Monoclinic Ba3Al2In4 from first principles

This crystal was built from Sr3Al2Sn4 (C2/m; itself a constructed crystal) by replacing Sn by In, then replacing Sr by Ba.

Structure relaxed by PBEsol in a DFT program. Relaxed separately: the hybrid HSE06, the machine-learned potential PET-OMAD-S and r2SCAN.

Computing times, on virtual CPUs of a shared Intel Xeon server
Method | k-points | One run
PBEsol | 8×8×4 | 2.2 min on 1 CPU
r2SCAN | 8×8×4 | 2.3 min on 1 CPU
HSEsol | 8×8×4 | 1.7 min on 8 CPUs
HSE06 | 8×8×4 | 72 s on 12 CPUs
PET-OMAD-S | n/a | under 1 s on 1 CPU
One run is the wall time to compute the 9-atom cell from scratch, at fixed geometry with those k-points, plus any analysis of its bands, orbitals and charges, which differs between methods.

HSE06 tends to make a metal's bands too wide and its moments too large, so a GGA is often nearer to measurement. The density of states is a broadened average over interpolated bands, and can be 20% or more from the value at the Fermi level itself.

Property | PBEsol | HSE06 | PET-OMAD-S | r2SCAN
Formation energy (eV/atom) | −0.391 | −0.431 | −0.375 | −0.483
Volume per atom (Å³) | 30.98 | 32.41 | 31.12 | 32.50
Bulk modulus (GPa) | n/a | n/a | 32 | 35
Density of states at E_F (states/eV per atom) | 0.52 | 0.38 | n/a | 0.46
Shear modulus (GPa) | n/a | n/a | 16 | 22
Debye temperature from elasticity (K) | n/a | n/a | 183 | 210
Highest phonon at Γ (cm⁻¹) | 244 | n/a | 235 | 241

It has no band gap in PBEsol, and the states at the Fermi level are mainly In p. It has none in HSEsol or HSE06 either.

At 0 K, PBEsol finds no imaginary vibration at the zone centre.

The crystal is monoclinic, C2/m (No. 12), with a = 12.093 Å, b = 4.994 Å, c = 9.575 Å, β = 105.4°. Its sites are Al 4i (0.3281, 0, 0.668); Ba 2a (0, 0, 0), 4i (0.3685, 0, 0.318); In 4i (0.1034, 0, 0.427), 4i (0.7209, 0, 0.064).